Relaxed surfaces of Pt2SiAl3 (R3m)

Miller indices refer to the conventional cell with roughly a = 4.1 Å, c = 20.3 Å. A slab's termination, or an adsorbate's site, needn't be the most stable one. Unless it was free, the lattice is the bulk crystal's, which may come from another functional.

A (0001) slab (6 Al, 4 Pt and 2 Si atoms), relaxed in r2SCAN with the first 6 atoms held:
12
Lattice="4.1298 0 0 -2.0649 3.5765 0 0 0 26.0914" pbc="T T F"
Al 2.065 1.192 10.467
Pt 0 2.384 11.389
Al 0 0 12.196
Si 0 2.384 13.895
Pt 0 0 14.696
Al 2.065 1.192 15.59
Si 0 0 7.372
Pt 2.065 1.192 7.932
Al 0 2.384 8.825
Al 0 0 17.276
Pt 2.065 1.192 18.109
Al 0 2.384 18.795

A (01-12) slab (15 Al, 10 Pt and 5 Si atoms), relaxed in r2SCAN with the first 12 atoms held:
30
Lattice="4.1298 0 0 0 7.1922 0 0 0 29.4052" pbc="T T F"
Pt 0 4.836 11.342
Si 0 0.008 12.172
Al 2.065 3.57 12.16
Al 2.065 1.212 13.859
Al 0 4.807 13.858
Pt 2.065 3.65 14.716
Pt 0 7.166 14.687
Al 0 2.385 15.535
Si 2.065 6.015 15.547
Al 0 0.027 17.233
Al 2.065 3.621 17.233
Pt 2.065 5.98 18.062
Al 0 7.177 7.349
Al 2.065 3.542 7.426
Pt 2.065 5.99 7.989
Pt 0 2.326 8.071
Si 2.065 1.158 8.8
Al 0 4.758 8.766
Al 2.065 5.989 10.493
Al 0 2.397 10.568
Pt 2.065 1.152 11.32
Pt 0 2.463 18.105
Al 2.065 1.196 18.924
Si 0 4.839 18.895
Al 0 2.4 20.63
Al 2.065 6.008 20.601
Pt 0 4.768 21.363
Pt 2.065 1.245 21.46
Si 2.065 3.623 22.011
Al 0 7.171 22.064

A (01-15) slab (15 Al, 10 Pt and 5 Si atoms), relaxed in r2SCAN with the first 12 atoms held:
30
Lattice="4.1298 0 0 2.0649 9.0319 0 0 0 26.9602" pbc="T T F"
Al 2.065 5.306 11.139
Pt 4.13 3.913 11.503
Al 2.065 2.433 11.789
Al 4.13 8.643 12.484
Pt 2.065 7.185 12.789
Si 4.13 5.796 13.157
Al 4.13 2.946 13.826
Pt 2.065 1.553 14.19
Al 4.13 0.073 14.476
Al 2.065 6.283 15.171
Pt 4.13 4.824 15.476
Si 2.065 3.436 15.844
Al 2.057 4.183 7.38
Pt 4.121 2.755 7.567
Si 2.056 1.518 7.872
Al 4.123 7.617 8.497
Pt 2.057 6.264 8.81
Al 4.122 4.795 9.072
Al 4.126 1.936 9.879
Pt 2.059 0.486 10.119
Si 2.06 8.137 10.467
Al 2.072 0.582 16.496
Pt 2.07 8.219 16.892
Al 4.13 6.742 17.161
Al 4.13 3.903 17.834
Pt 2.064 2.458 18.139
Si 4.126 1.17 18.34
Al 2.065 7.238 19.206
Pt 4.13 5.836 19.468
Al 2.063 4.45 19.668

A (01-18) slab (15 Al, 10 Pt and 5 Si atoms), relaxed in r2SCAN with the first 12 atoms held:
30
Lattice="4.1298 0 0 0 11.7048 0 0 0 24.6567" pbc="T T F"
Pt 0 0.032 11.257
Al 2.065 1.521 11.294
Al 2.065 4.428 11.266
Pt 0 5.934 11.327
Al 2.065 7.373 11.293
Si 2.065 10.301 11.295
Al 0 1.513 13.339
Pt 2.065 8.822 13.33
Pt 2.065 3.02 13.4
Al 0 4.459 13.366
Si 0 7.387 13.369
Al 0 10.312 13.368
Si 2.065 4.477 7.329
Pt 0 5.755 7.257
Al 2.065 7.178 7.396
Pt 2.065 2.906 9.198
Al 0 7.381 9.181
Si 0 1.594 9.336
Al 0 4.387 9.289
Pt 2.065 8.868 9.269
Al 0 10.264 9.253
Si 2.065 4.613 15.264
Pt 0 0.073 15.429
Al 2.065 1.474 15.382
Pt 0 5.91 15.378
Al 2.065 7.377 15.415
Al 2.065 10.317 15.433
Al 0 7.463 17.338
Pt 2.065 8.852 17.445
Al 0 10.259 17.413
